Relaxed structures from a DFT study of a Si dangling bond (backed by three Si) near the interface of Al-doped HfO2/SiO2 on Si(001)

They can include metastable forms and reference structures, such as a clean host or a free molecule. Learned potentials proposed many of the starting structures, and made any amorphous part.

A periodic cell (Al4H3Hf30O130Si122, net moment 1 μB), relaxed in r2SCAN:
289
Lattice="10.8885 0 0 0 10.8885 0 1.0586 -0.7859 38.2747" pbc="T T T"
O 3 2.782 0.139
Si 9.419 9.18 0.284
Si 1.977 1.539 0.398
Si 9.977 4.234 0.463
Si 1.243 6.49 0.519
Si 7.272 6.906 0.55
Si 6.479 0.754 0.556
Si 4.124 3.837 0.65
Si 4.834 9.919 0.635
Si 0.249 2.594 1.671
Si 0.124 8.119 1.737
Si 8.338 10.761 1.692
Si 5.663 2.571 1.844
Si 8.433 5.35 1.839
Si 2.896 5.416 1.831
Si 5.71 8.11 1.824
Si 3.015 10.834 1.781
Si 9.741 1.255 3.03
Si 1.564 3.966 3.143
Si 7.045 3.973 3.136
Si 4.298 6.764 3.143
Si 1.577 9.454 3.056
Si 4.285 1.284 3.25
Si 9.739 6.751 3.202
Si 7.08 9.419 3.209
Si 0.221 -0.078 4.434
Si 8.419 2.619 4.468
Si 0.225 5.353 4.504
Si 5.668 5.363 4.474
Si 2.925 8.115 4.482
Si 5.682 10.791 4.538
Si 2.92 2.655 4.554
Si 8.396 8.072 4.583
Si 1.593 6.723 5.848
Si 1.554 1.269 5.867
Si 7.049 1.286 5.858
Si 4.315 4.019 5.86
Si 9.746 3.994 5.863
Si 7.008 6.704 5.893
Si 4.29 9.444 5.881
Si 9.782 9.459 5.858
Si 2.93 -0.077 7.238
Si 8.406 -0.077 7.205
Si 0.212 2.64 7.233
Si 5.675 2.649 7.21
Si 8.384 5.347 7.242
Si 2.963 5.379 7.211
Si 0.23 8.08 7.212
Si 5.647 8.077 7.243
Si 4.315 1.293 8.587
Si 9.74 1.27 8.586
Si 1.604 4.014 8.564
Si 7.016 3.992 8.601
Si 4.294 6.717 8.608
Si 9.752 6.734 8.594
Si 1.568 9.432 8.588
Si 7.036 9.463 8.566
Si 5.692 -0.067 9.946
Si 11.082 -0.104 9.943
Si 8.371 2.611 9.941
Si 2.949 2.657 9.944
Si 11.149 5.376 9.933
Si 2.929 8.084 9.947
Si 8.378 8.111 9.947
Si 5.664 5.363 9.961
Si 9.775 3.975 11.223
Si 1.576 1.256 11.26
Si 4.311 4.004 11.333
Si 1.592 6.743 11.347
Si 7.008 6.762 11.302
Si 4.31 9.447 11.264
Si 7.042 1.273 11.367
Si 9.711 9.466 11.357
Si 8.445 5.378 12.53
Si 2.967 -0.077 12.603
Si 11.077 2.584 12.599
Si 5.678 2.649 12.704
Si 2.984 5.392 12.701
Si 5.615 8.106 12.69
Si 11.095 8.116 12.695
Si 8.365 -0.086 12.797
Si 1.568 3.966 13.887
Si 7.079 4.1 13.927
Si 4.3 1.259 14.025
Si 9.721 6.721 13.996
Si 1.616 9.476 14.002
Si 9.758 1.299 14.13
Si 6.933 9.448 14.142
Si 4.314 6.732 14.152
Si 10.915 5.096 15.202
Si 6.245 5.863 15.233
Si 7.887 7.583 15.15
Si 0.611 0.226 15.342
Si 2.755 2.499 15.253
Si 8.608 3.011 15.301
Si 3.053 8.281 15.435
Si 5.26 10.538 15.468
O 1.659 1.395 15.794
O 9.779 4.06 15.759
O 4.167 9.388 15.9
H 3.37 3.166 16.427
O 0.856 5.587 16.508
O 7.83 2.635 16.69
O 6.147 5.35 16.788
O 2.311 7.731 16.798
O 11.172 10.397 16.778
O 5.652 0.347 16.882
Si 1.209 6.779 17.523
O 9.768 1.415 17.863
O 10.727 7.569 17.856
Si 8.343 2.115 18.131
Si 10.536 0.037 18.156
O 4.037 5.084 18.233
Si 5.58 5.552 18.272
Si 5.989 0.159 18.459
O 7.275 1.097 18.735
O 6.408 9.517 18.724
O 9.516 9.78 18.656
O 5.671 7.075 18.782
O 1.753 6.12 18.9
O 8.222 7.58 18.87
Si 9.711 8.196 18.94
O 8.553 3.27 19.244
O 6.35 4.623 19.331
O 0.71 0.311 19.362
Si 2.963 5.181 19.427
Si 6.759 8.101 19.391
O 4.817 0.621 19.471
O 2.477 3.663 19.812
Si 7.567 4.091 20.221
O 10.341 8.03 20.419
O 3.627 5.841 20.749
O 8.483 5.317 20.802
Si 11.172 0.66 20.887
O 9.545 0.922 20.909
O 6.732 8.153 21.005
O 6.859 0.14 21.315
Si 2.26 3.036 21.287
Hf 4.899 0.719 21.45
O 0.973 2.046 21.36
O 6.912 3.226 21.445
Si 8.328 0.437 21.832
O 3.518 2.224 21.916
O 0.631 10.313 21.875
O 1.879 7.869 22.151
Hf 10.826 8.482 22.237
O 3.852 10.168 22.168
O 1.969 4.309 22.266
Si 9.035 5.719 22.256
Hf 2.98 6.325 22.53
Al 7.542 8.522 22.46
O 8.834 9.85 22.509
O 10.606 5.588 22.566
O 8.853 7.317 22.666
O 8.175 1.353 23.183
O 8.147 4.795 23.279
O 5.448 1.442 23.387
Hf 6.845 2.946 23.427
O 4.179 7.592 23.469
Al 0.781 4.551 23.596
Hf 2.855 9.336 23.604
O 6.895 8.95 24.045
O 0.76 8.749 24.223
O 1.893 5.811 24.277
O 5.106 3.771 24.35
Hf 3.799 2.071 24.473
O 2.592 0.351 24.567
O 10.374 3.794 24.581
Hf 8.515 -0.28 24.659
O 10.284 0.597 24.664
O 2.045 3.217 24.703
Hf 5.531 7.896 25.228
Hf 8.714 5.096 25.264
O 6.916 6.161 25.279
Hf 11.206 2.104 25.435
O 7.539 3.39 25.376
O 3.929 9.26 25.382
O 7.543 0.818 25.849
O 10.197 6.292 25.759
O 4.303 6.268 25.863
Hf 11.009 8.15 26.025
O 9.264 9.285 26.005
Hf 5.674 4.711 26.146
Hf 2.472 5.203 26.114
O 4.315 1.413 26.315
Hf 2.956 -0.2 26.666
O 1.537 1.413 26.865
O 3.871 3.961 26.895
O 1.521 6.786 27.014
O 6.285 8.489 27.004
O 10.051 2.245 27.147
O 1.432 9.323 27.101
Hf 8.049 2.214 27.174
O 0.951 4.262 27.155
O 8.656 4.656 27.346
O 6.253 3.213 27.569
O 6.115 5.841 27.891
O 9.972 7.658 27.858
Hf 10.401 5.647 28.004
Hf 8.691 9.256 28.019
O 3.835 9.06 28.195
O 7.939 0.342 28.319
Hf 4.402 2.406 28.294
O 3.127 0.739 28.542
Hf 0.949 2.589 28.504
Hf 5.601 7.665 28.714
Hf 2.043 7.976 28.653
O 3.606 6.601 29.005
O 10.202 9.977 29.045
O 2.732 3.32 29.179
Hf 7.092 4.69 29.186
O 7.621 8.241 29.336
O 7.954 2.805 29.417
O 5.428 0.919 29.467
O 10.802 4.066 29.479
O 11.654 6.565 29.602
O 5.199 3.877 29.805
O 8.909 5.754 29.762
Hf 3.879 -0.565 29.893
Hf 7.401 1.05 30.072
O 1.878 9.47 30.11
Hf 3.577 5.001 30.201
O 11.706 1.49 30.282
O 6.446 6.3 30.443
O 5.051 8.674 30.465
Hf 10.946 -0.435 30.744
Al 8.076 7.083 30.736
Hf 10.923 5.339 31.044
O 8.915 0.175 31.127
O 1.96 4.834 31.454
O 3.816 -0.06 31.783
O 6.559 0.313 31.827
O 4.034 6.129 31.792
Al 1.214 2.189 31.897
O 9.464 6.611 32.037
O 7.481 8.249 31.994
Hf 5.427 7.614 32.25
O 10.097 9.159 32.227
O 10.87 3.453 32.353
O 0.929 7.056 32.526
O 11.463 0.649 32.626
O 2.745 2.47 32.646
Si 5.143 0.01 32.661
Hf 7.971 10.022 32.743
Si 10.377 7.694 32.899
O 7.272 3.445 33.131
Hf 2.552 6.012 33.243
O 6.27 6.054 33.208
O 5.657 9.474 33.236
O 3.52 7.99 33.349
O 5.107 1.383 33.491
O 4.679 3.927 33.525
O 9.155 1.41 33.594
Si 3.933 2.487 33.718
Si 6.184 4.557 33.741
Si 10.686 0.93 34.031
Si 10.948 3.713 34.022
Si 8.288 2.718 34.197
O 1.056 4.918 34.207
O 10.106 7.97 34.494
O 11.406 2.249 34.642
O 9.412 3.849 34.555
O 7.61 -0.473 34.673
O 3.474 -0.446 34.663
Si 3.209 8.85 34.706
O 10.667 -0.359 34.98
O 3.478 5.852 34.996
O 1.626 8.615 34.977
O 3.505 2.112 35.252
O 6.607 4.58 35.288
O 7.483 2.05 35.417
Si 11.017 8.993 35.429
Si 7.075 0.521 35.838
Si 3.877 0.631 35.845
O 4.047 8.213 35.929
O 5.467 0.459 36.148
Si 3.912 6.635 36.321
Si 6.377 4.944 36.821
O 5.314 6.148 36.95
O 10.863 8.883 37.023
O 2.909 0.239 37.101
O 7.85 0.227 37.23
H 10.377 2.898 37.523
O 7.763 5.41 37.474
O 2.808 6.512 37.482
H 5.618 8.817 37.492
O 5.849 3.621 37.558
O 1.263 4.56 38.248
O 9.392 7.22 38.255

A periodic cell (Al4H3Hf30O130Si122, charge +1), relaxed in r2SCAN:
289
Lattice="10.8885 0 0 0 10.8885 0 1.0586 -0.7859 38.2747" pbc="T T T"
O 3.003 2.786 0.157
Si 9.429 9.178 0.281
Si 1.987 1.537 0.399
Si 9.984 4.231 0.463
Si 1.253 6.489 0.52
Si 6.489 0.751 0.558
Si 7.279 6.901 0.551
Si 4.843 9.915 0.637
Si 4.136 3.836 0.654
Si 0.259 2.594 1.673
Si 0.133 8.119 1.737
Si 8.35 10.76 1.692
Si 5.673 2.568 1.848
Si 8.442 5.348 1.841
Si 2.907 5.417 1.833
Si 5.721 8.109 1.828
Si 3.026 10.834 1.783
Si 9.749 1.256 3.029
Si 1.573 3.969 3.142
Si 7.052 3.974 3.135
Si 4.306 6.766 3.144
Si 1.586 9.456 3.054
Si 9.748 6.753 3.199
Si 7.094 9.421 3.208
Si 4.294 1.284 3.251
Si 0.233 -0.074 4.432
Si 8.429 2.622 4.465
Si 0.235 5.357 4.501
Si 5.678 5.365 4.473
Si 2.934 8.12 4.48
Si 5.694 10.794 4.535
Si 2.931 2.659 4.553
Si 8.412 8.077 4.586
Si 1.602 6.728 5.842
Si 1.563 1.276 5.864
Si 7.061 1.29 5.852
Si 4.324 4.023 5.86
Si 9.755 4 5.856
Si 7.017 6.711 5.888
Si 4.3 9.45 5.875
Si 9.802 9.465 5.861
Si 2.943 -0.07 7.232
Si 8.42 -0.07 7.197
Si 0.222 2.649 7.227
Si 5.688 2.65 7.209
Si 2.969 5.386 7.204
Si 8.393 5.356 7.233
Si 0.255 8.087 7.22
Si 5.655 8.085 7.236
Si 4.318 1.301 8.584
Si 9.747 1.282 8.577
Si 1.608 4.028 8.557
Si 7.025 4.005 8.59
Si 4.298 6.729 8.597
Si 9.758 6.744 8.583
Si 1.595 9.449 8.598
Si 7.043 9.476 8.553
Si 5.709 -0.056 9.944
Si 11.096 -0.085 9.938
Si 8.379 2.626 9.927
Si 2.951 2.669 9.935
Si 5.657 5.366 9.944
Si 11.153 5.392 9.924
Si 8.385 8.128 9.93
Si 2.964 8.097 9.967
Si 9.8 3.967 11.211
Si 1.6 1.26 11.256
Si 4.308 4.013 11.325
Si 7.028 6.749 11.263
Si 1.593 6.759 11.336
Si 4.359 9.46 11.293
Si 9.717 9.483 11.337
Si 7.047 1.299 11.351
Si 8.435 5.352 12.494
Si 2.983 -0.062 12.611
Si 11.092 2.586 12.603
Si 5.672 2.658 12.697
Si 2.965 5.396 12.684
Si 5.671 8.056 12.734
Si 11.103 8.148 12.676
Si 8.391 -0.044 12.77
Si 1.54 4.002 13.891
Si 7.053 4.12 13.917
Si 9.705 6.744 13.941
Si 4.273 1.31 14.033
Si 1.589 9.53 13.992
Si 9.745 1.341 14.136
Si 4.251 6.741 14.151
Si 6.926 9.587 14.153
Si 7.734 7.564 14.827
Si 10.876 5.12 15.213
Si 6.139 5.834 15.234
Si 2.727 2.549 15.273
Si 8.572 3.04 15.314
Si 0.584 0.265 15.361
Si 3.02 8.334 15.404
Si 5.211 -0.287 15.489
O 1.646 1.427 15.796
O 9.751 4.086 15.768
O 4.165 9.405 15.865
H 3.351 3.208 16.444
O 0.821 5.664 16.481
O 7.772 2.666 16.679
O 6.16 5.415 16.805
O 2.267 7.809 16.752
O 11.142 10.436 16.786
O 5.638 0.364 16.895
Si 1.164 6.874 17.492
O 9.704 1.441 17.821
O 10.675 7.65 17.796
Si 8.29 2.149 18.13
Si 10.489 0.083 18.164
O 4.001 5.16 18.201
Si 5.553 5.591 18.295
Si 5.975 0.148 18.483
O 7.22 1.145 18.744
O 6.472 9.522 18.684
O 9.477 9.821 18.662
O 5.666 7.109 18.799
O 1.733 6.272 18.866
O 8.228 7.582 18.851
Si 9.698 8.238 18.942
O 8.523 3.316 19.216
O 6.309 4.635 19.332
O 0.655 0.392 19.358
Si 2.904 5.282 19.386
Si 6.778 8.117 19.399
O 4.774 0.518 19.47
O 2.29 3.809 19.707
Si 7.538 4.114 20.223
O 10.361 8.067 20.399
O 3.59 5.901 20.711
O 8.447 5.343 20.799
Si 11.128 0.74 20.892
O 9.497 0.974 20.933
O 6.768 8.173 21.007
Si 2.238 3.094 21.163
O 6.818 0.183 21.317
O 0.929 2.13 21.344
O 6.905 3.232 21.436
Hf 4.835 0.725 21.458
O 3.549 2.258 21.515
Si 8.283 0.453 21.849
O 0.605 10.383 21.86
Si 9.054 5.692 22.25
O 1.866 7.884 22.163
Hf 10.845 8.552 22.225
O 3.813 10.162 22.201
O 2.047 4.303 22.252
O 10.613 5.456 22.52
Hf 2.961 6.326 22.522
Al 7.576 8.49 22.479
O 8.815 9.859 22.503
O 8.917 7.304 22.657
O 8.109 1.335 23.22
O 8.136 4.797 23.276
O 5.299 1.519 23.426
Hf 6.791 2.955 23.413
O 4.17 7.558 23.499
Al 0.809 4.463 23.569
Hf 2.87 9.342 23.665
O 6.908 8.903 24.059
O 0.762 8.773 24.23
O 5.126 3.839 24.32
O 1.867 5.782 24.272
O 10.365 3.758 24.586
Hf 8.514 -0.293 24.673
O 2.682 0.359 24.653
O 10.284 0.577 24.655
O 1.997 3.192 24.654
Hf 3.835 2.153 24.785
Hf 5.54 7.853 25.239
Hf 8.729 5.047 25.252
O 6.917 6.133 25.292
Hf 11.201 2.078 25.446
O 7.514 3.365 25.377
O 3.934 9.2 25.431
O 10.185 6.271 25.762
O 7.567 0.799 25.883
O 4.289 6.21 25.928
Hf 11.009 8.121 26.024
O 9.272 9.265 26.015
Hf 5.697 4.689 26.149
Hf 2.464 5.162 26.078
O 4.452 1.235 26.474
O 3.85 3.704 26.612
Hf 2.979 -0.262 26.722
O 1.619 1.438 26.834
O 1.521 6.746 27.014
O 6.281 8.452 27.014
O 0.95 4.226 27.134
O 1.425 9.287 27.12
Hf 8.064 2.204 27.195
O 10.078 2.184 27.178
O 8.67 4.6 27.343
O 6.247 3.2 27.589
O 6.106 5.807 27.909
O 9.986 7.633 27.866
Hf 10.411 5.614 27.999
Hf 8.707 9.235 28.03
O 3.829 9.048 28.218
O 7.938 0.316 28.34
Hf 4.43 2.337 28.339
Hf 0.991 2.555 28.5
O 3.069 0.73 28.622
Hf 5.609 7.643 28.73
Hf 2.036 7.933 28.66
O 3.614 6.574 29.015
O 2.775 3.362 29.103
O 10.213 9.966 29.053
Hf 7.096 4.663 29.202
O 7.631 8.214 29.341
O 7.959 2.777 29.427
O 5.417 0.887 29.498
O 10.832 4.04 29.473
O 11.656 6.539 29.606
O 5.215 3.841 29.835
O 8.916 5.719 29.765
Hf 3.849 -0.601 29.933
Hf 7.406 1.022 30.088
O 1.872 9.427 30.135
Hf 3.602 4.984 30.224
O 0.838 1.482 30.295
O 6.453 6.276 30.452
O 5.052 8.648 30.482
Al 8.087 7.058 30.741
Hf 10.953 -0.449 30.754
Hf 10.932 5.307 31.043
O 8.924 0.157 31.141
O 1.975 4.807 31.456
O 3.82 -0.093 31.82
O 6.568 0.284 31.842
O 4.046 6.114 31.814
Al 1.224 2.174 31.911
O 9.477 6.59 32.035
O 7.492 8.229 31.998
O 10.109 9.139 32.233
Hf 5.439 7.599 32.264
O 10.882 3.439 32.367
O 0.94 7.031 32.533
O 11.473 0.634 32.636
Si 5.156 -0.014 32.684
O 2.762 2.451 32.65
Hf 7.985 9.997 32.755
Si 10.389 7.672 32.899
O 7.287 3.431 33.139
O 6.288 6.039 33.216
Hf 2.562 5.994 33.254
O 5.673 9.451 33.261
O 3.529 7.975 33.361
O 5.123 1.364 33.506
O 4.693 3.911 33.529
O 9.166 1.397 33.604
Si 3.949 2.471 33.723
Si 6.197 4.542 33.745
Si 10.695 0.916 34.039
Si 10.961 3.698 34.036
Si 8.302 2.705 34.206
O 1.075 4.897 34.225
O 10.119 7.95 34.496
O 9.425 3.835 34.57
O 3.486 -0.459 34.675
O 7.623 -0.487 34.687
O 11.418 2.232 34.654
Si 3.221 8.836 34.714
O 10.675 -0.375 34.986
O 3.494 5.838 35.009
O 1.64 8.6 34.992
O 3.519 2.103 35.259
O 6.613 4.569 35.295
O 7.493 2.041 35.427
Si 11.027 8.977 35.427
Si 7.086 0.512 35.842
Si 3.891 0.622 35.848
O 4.063 8.204 35.939
O 5.479 0.448 36.166
Si 3.926 6.627 36.327
Si 6.388 4.937 36.824
O 5.324 6.137 36.968
O 10.871 8.873 37.026
O 2.922 0.235 37.109
O 7.863 0.222 37.238
H 10.384 2.895 37.525
O 7.775 5.404 37.478
O 2.82 6.513 37.49
H 5.624 8.809 37.498
O 5.868 3.613 37.57
O 1.272 4.558 38.257
O 9.4 7.218 38.27

A periodic cell (Al4H3Hf30O130Si122, charge +1), relaxed in HSE06:
289
Lattice="10.8885 0 0 0 10.8885 0 1.0586 -0.7859 38.2747" pbc="T T T"
O 0.211 5.347 0.014
O 8.339 8.016 0.016
O 3.001 2.803 0.183
Si 9.428 9.185 0.291
Si 1.993 1.551 0.416
Si 9.982 4.237 0.488
Si 1.252 6.489 0.545
Si 6.486 0.755 0.578
Si 7.278 6.916 0.57
Si 4.135 3.848 0.678
Si 4.839 9.926 0.669
Si 0.26 2.6 1.688
Si 0.131 8.128 1.747
Si 8.349 10.766 1.704
Si 5.721 8.119 1.849
Si 3.025 10.849 1.806
Si 5.671 2.574 1.864
Si 2.904 5.423 1.858
Si 8.439 5.36 1.857
Si 9.746 1.264 3.038
Si 7.049 3.983 3.146
Si 1.58 9.466 3.063
Si 1.569 3.973 3.159
Si 4.302 6.776 3.159
Si 9.745 6.765 3.211
Si 7.093 9.431 3.221
Si 4.293 1.296 3.268
Si 0.226 -0.066 4.439
Si 5.691 -0.087 4.543
Si 8.425 2.63 4.47
Si 0.229 5.366 4.507
Si 5.673 5.373 4.48
Si 2.927 8.131 4.486
Si 2.926 2.667 4.564
Si 8.408 8.086 4.593
Si 1.595 6.738 5.845
Si 1.557 1.283 5.867
Si 7.055 1.299 5.855
Si 4.318 4.033 5.866
Si 9.748 4.01 5.858
Si 7.011 6.719 5.89
Si 4.294 9.459 5.878
Si 9.794 9.475 5.865
Si 2.936 -0.062 7.231
Si 8.413 -0.06 7.198
Si 0.214 2.658 7.223
Si 5.679 2.658 7.205
Si 2.961 5.397 7.203
Si 8.386 5.363 7.231
Si 0.245 8.096 7.215
Si 5.648 8.092 7.232
Si 7.035 9.482 8.547
Si 4.312 1.309 8.578
Si 9.742 1.292 8.573
Si 1.6 4.035 8.551
Si 7.017 4.01 8.584
Si 4.292 6.736 8.592
Si 9.751 6.752 8.577
Si 1.585 9.455 8.59
Si 11.088 -0.077 9.926
Si 5.703 -0.046 9.929
Si 8.373 2.636 9.919
Si 2.942 2.676 9.923
Si 5.648 5.369 9.932
Si 11.144 5.4 9.913
Si 2.953 8.104 9.948
Si 8.377 8.135 9.92
Si 1.584 1.275 11.243
Si 9.787 3.983 11.201
Si 7.013 6.757 11.248
Si 7.04 1.306 11.338
Si 4.298 4.018 11.311
Si 1.586 6.769 11.316
Si 4.343 9.474 11.268
Si 9.706 9.494 11.321
Si 8.417 5.366 12.484
Si 2.972 -0.05 12.588
Si 11.078 2.599 12.587
Si 11.097 8.16 12.648
Si 5.662 2.663 12.678
Si 2.954 5.403 12.662
Si 5.643 8.069 12.688
Si 8.384 -0.033 12.753
Si 1.538 4.005 13.872
Si 7.046 4.115 13.905
Si 9.723 6.741 13.916
Si 4.272 1.308 14.012
Si 1.582 9.538 13.966
Si 9.74 1.347 14.119
Si 4.247 6.752 14.113
Si 6.913 9.581 14.114
Si 7.727 7.552 14.748
Si 2.729 2.549 15.246
Si 10.875 5.119 15.195
Si 6.123 5.832 15.205
Si 0.582 0.273 15.339
Si 8.57 3.042 15.299
Si 3.009 8.334 15.367
Si 5.202 -0.298 15.464
O 9.741 4.095 15.739
O 1.643 1.434 15.76
O 4.151 9.403 15.83
H 3.348 3.209 16.42
O 0.808 5.663 16.467
O 7.773 2.681 16.667
O 2.249 7.805 16.705
O 6.141 5.472 16.785
O 11.143 10.455 16.767
O 5.635 0.338 16.87
Si 1.16 6.876 17.466
O 9.688 1.439 17.799
O 10.672 7.645 17.783
Si 10.484 0.091 18.143
Si 8.278 2.148 18.115
O 4.013 5.154 18.21
Si 5.558 5.602 18.289
Si 5.968 0.135 18.46
O 9.485 9.819 18.632
O 7.203 1.142 18.709
O 6.472 9.515 18.669
O 1.75 6.29 18.833
O 5.673 7.108 18.82
O 8.233 7.591 18.852
Si 9.705 8.242 18.931
O 8.516 3.295 19.219
O 0.635 0.407 19.345
O 6.333 4.636 19.3
O 4.769 0.497 19.447
Si 2.901 5.293 19.375
Si 6.785 8.123 19.401
O 2.26 3.835 19.695
Si 7.541 4.113 20.215
O 10.369 8.085 20.384
O 3.568 5.909 20.707
O 8.456 5.334 20.793
Si 11.111 0.753 20.878
O 9.482 0.974 20.937
O 6.775 8.191 21.006
Si 2.223 3.101 21.138
O 6.808 0.205 21.31
O 0.912 2.143 21.321
Hf 4.818 0.728 21.434
O 6.895 3.256 21.435
O 3.532 2.255 21.451
O 11.481 10.4 21.844
Si 8.268 0.458 21.851
Si 9.058 5.689 22.242
O 1.856 7.899 22.163
Hf 10.842 8.571 22.211
O 3.802 10.178 22.207
O 2.047 4.292 22.251
O 10.613 5.447 22.511
Hf 2.94 6.333 22.515
Al 7.578 8.486 22.482
O 8.801 9.867 22.51
O 8.927 7.305 22.636
O 8.094 1.334 23.223
O 8.14 4.809 23.277
O 5.274 1.543 23.399
Hf 6.781 2.961 23.408
O 4.143 7.562 23.495
Al 0.805 4.461 23.563
Hf 2.864 9.35 23.665
O 6.906 8.882 24.057
O 0.747 8.779 24.222
O 5.128 3.831 24.334
O 1.858 5.777 24.265
O 10.371 3.768 24.591
Hf 8.524 -0.283 24.681
O 2.681 0.366 24.667
O 10.278 0.6 24.672
O 1.999 3.198 24.669
Hf 3.834 2.155 24.793
Hf 5.523 7.846 25.235
Hf 8.721 5.046 25.256
O 6.909 6.123 25.297
O 7.512 3.369 25.376
O 3.923 9.201 25.427
Hf 11.201 2.094 25.466
O 10.166 6.275 25.789
O 7.577 0.804 25.892
O 4.28 6.197 25.914
Hf 11.009 8.12 26.024
O 9.274 9.273 26.03
Hf 2.456 5.153 26.073
Hf 5.692 4.689 26.156
O 4.446 1.24 26.479
O 3.847 3.706 26.617
Hf 2.978 -0.258 26.728
O 1.612 1.442 26.855
O 1.519 6.742 27.011
O 6.235 8.435 27.01
O 0.946 4.227 27.143
O 1.427 9.283 27.113
Hf 8.062 2.209 27.205
O 10.075 2.194 27.191
O 8.659 4.602 27.35
O 6.245 3.201 27.592
O 6.091 5.804 27.916
O 10.02 7.656 27.879
Hf 10.408 5.621 28.005
Hf 8.735 9.253 28.049
O 3.811 9.051 28.231
Hf 4.429 2.338 28.345
O 7.94 0.324 28.353
Hf 0.984 2.567 28.517
O 3.081 0.728 28.625
Hf 5.599 7.641 28.735
Hf 2.021 7.939 28.66
O 3.602 6.582 29.028
O 2.774 3.362 29.112
O 10.222 9.988 29.076
Hf 7.091 4.666 29.202
O 7.635 8.218 29.328
O 7.942 2.778 29.435
O 5.416 0.892 29.509
O 10.827 4.051 29.481
O 11.654 6.534 29.607
O 5.208 3.851 29.832
O 8.911 5.727 29.767
Hf 3.843 -0.603 29.941
Hf 7.399 1.023 30.101
O 1.865 9.432 30.14
Hf 3.594 4.989 30.23
O 0.842 1.495 30.319
O 6.451 6.286 30.45
O 5.049 8.65 30.485
Al 8.084 7.067 30.733
Hf 10.954 -0.435 30.78
Hf 10.932 5.317 31.051
O 8.913 0.154 31.162
O 1.971 4.818 31.465
O 3.82 -0.102 31.831
O 4.043 6.111 31.825
O 6.561 0.284 31.851
Al 1.228 2.184 31.936
O 9.48 6.604 32.031
O 7.491 8.224 31.997
O 10.108 9.145 32.246
Hf 5.443 7.589 32.266
O 10.886 3.447 32.386
O 0.934 7.032 32.542
Si 5.154 -0.021 32.692
O 11.472 0.645 32.655
O 2.769 2.459 32.665
Hf 7.969 9.992 32.765
Si 10.386 7.678 32.905
O 7.298 3.433 33.172
O 6.285 6.028 33.224
Hf 2.558 6 33.267
O 5.687 9.446 33.258
O 3.536 7.971 33.382
O 5.119 1.353 33.517
O 9.175 1.411 33.63
O 4.708 3.898 33.562
Si 3.954 2.464 33.739
Si 6.205 4.539 33.772
Si 10.699 0.926 34.059
Si 10.966 3.703 34.053
Si 8.313 2.712 34.237
O 1.075 4.903 34.234
O 10.123 7.96 34.502
O 9.436 3.839 34.595
O 3.505 -0.47 34.698
O 7.622 -0.478 34.696
O 11.426 2.24 34.668
Si 3.223 8.83 34.733
O 10.681 -0.368 35.001
O 3.48 5.84 35.024
O 1.639 8.612 34.997
O 3.519 2.09 35.269
O 6.627 4.574 35.319
Si 11.028 8.984 35.438
O 7.51 2.041 35.455
Si 7.094 0.513 35.859
Si 3.903 0.618 35.864
O 4.05 8.196 35.963
O 5.489 0.456 36.178
Si 3.917 6.619 36.342
Si 6.39 4.947 36.843
O 5.321 6.14 36.971
O 10.871 8.873 37.034
O 2.94 0.243 37.13
O 7.858 0.217 37.258
H 10.384 2.903 37.55
O 7.769 5.424 37.501
O 2.824 6.497 37.512
H 5.608 8.817 37.532
O 5.872 3.633 37.601
